Relaxed surfaces of MoTi4TeB2H (I4/mcm)

Miller indices refer to the conventional cell with roughly a = 6.2 Å, c = 11.9 Å. A slab's termination, or an adsorbate's site, needn't be the most stable one. Unless it was free, the lattice is the bulk crystal's, which may come from another functional.

A (111) slab (24 B, 12 H, 12 Mo, 12 Te and 48 Ti atoms), relaxed in r2SCAN:
108
Lattice="8.7415 0 0 -4.3707 12.6236 0 0 0 27.0012" pbc="T T F"
H 6.568 4.224 6.9
Te 4.371 10.004 7.147
Ti 5.171 5.147 7.844
B -2.166 6.733 7.807
Ti 2.146 8.392 7.85
Ti -0.774 5.139 7.853
Ti 6.539 1.381 8.435
B 1.272 6.439 8.463
B 3.094 6.457 8.472
Mo -0.038 12.415 8.503
Mo 4.339 12.486 8.489
Ti -2.104 10.915 8.665
Ti -0.655 7.79 8.905
Ti 5.044 7.793 8.857
Te 0.068 2.728 9.049
Te 4.296 2.777 9.077
Ti 2.168 4.53 9.347
B 6.562 5.996 9.422
H -2.156 9.07 9.355
H 2.17 9.213 9.511
B 2.186 12.143 9.648
Ti 2.189 1.136 9.679
Ti 0.671 10.462 9.925
Ti 3.681 10.468 9.917
Mo 0.005 5.576 10.42
Mo 4.365 5.562 10.401
Ti 2.185 7.312 10.363
Ti 6.57 3.83 10.507
B -3.202 11.885 10.47
B -1.174 11.89 10.494
Ti 5.076 0.682 10.911
Ti 8.019 0.696 10.936
Ti -2.183 9.961 11.286
H 2.184 2.033 11.438
H 6.553 2.032 11.418
B 2.188 11.542 11.404
Te -0.013 8.35 11.494
Te 4.391 8.35 11.47
B 2.187 5.15 11.558
Ti -2.187 6.709 11.663
Ti 0.717 3.365 11.852
Ti 3.647 3.364 11.863
Ti 2.178 0.179 12.34
B -1.2 4.767 12.422
B 5.568 4.765 12.417
Mo -0.002 11.129 12.533
Mo 4.371 11.129 12.53
Ti 2.193 9.476 12.673
Ti 0.727 6.199 12.983
Ti 3.649 6.204 12.984
Ti 6.555 2.857 13.253
B 2.186 4.426 13.352
Te -0.006 1.269 13.506
Te 4.377 1.259 13.496
H -2.189 7.585 13.514
H 2.189 7.567 13.487
B -2.186 10.726 13.65
Ti 2.186 12.295 13.748
Ti 5.092 8.948 14.018
Ti -0.727 8.953 14.019
Ti 6.548 5.677 14.328
Mo 0.002 4.023 14.468
Mo 4.37 4.023 14.471
B 1.2 10.385 14.579
B 3.174 10.388 14.585
Ti 2.193 2.35 14.662
Ti -3.647 11.789 15.138
Ti -0.717 11.787 15.149
Ti 2.187 8.443 15.338
B -2.187 10.002 15.444
Te 0.013 6.803 15.508
Te 4.35 6.802 15.531
H 2.187 0.496 15.564
H 6.559 0.496 15.583
B 6.553 3.61 15.597
Ti 2.183 5.191 15.715
Ti 5.093 1.833 16.066
Ti 8.036 1.846 16.09
B 1.174 3.262 16.507
B 3.202 3.267 16.531
Ti 2.171 11.322 16.494
Ti -2.185 7.841 16.638
Mo -0.005 9.576 16.581
Mo 4.377 9.59 16.6
Ti -0.671 4.69 17.077
Ti 5.061 4.684 17.085
Ti 2.181 1.393 17.322
B 6.556 3.009 17.353
H 6.572 5.939 17.49
H 2.156 6.083 17.646
B 2.18 9.156 17.579
Ti -2.168 10.622 17.654
Te 4.445 12.375 17.924
Te -0.068 12.424 17.953
Ti 0.655 7.362 18.096
Ti 3.697 7.359 18.144
Ti 2.104 4.238 18.336
Mo 0.038 2.737 18.499
Mo 4.402 2.667 18.512
B -1.272 8.713 18.538
B 5.647 8.695 18.53
Ti 6.573 1.147 18.566
Ti 0.774 10.014 19.148
Ti -2.146 6.76 19.151
B 2.166 8.419 19.194
Ti 3.57 10.005 19.157
Te 4.371 5.148 19.854
H 2.174 10.928 20.101
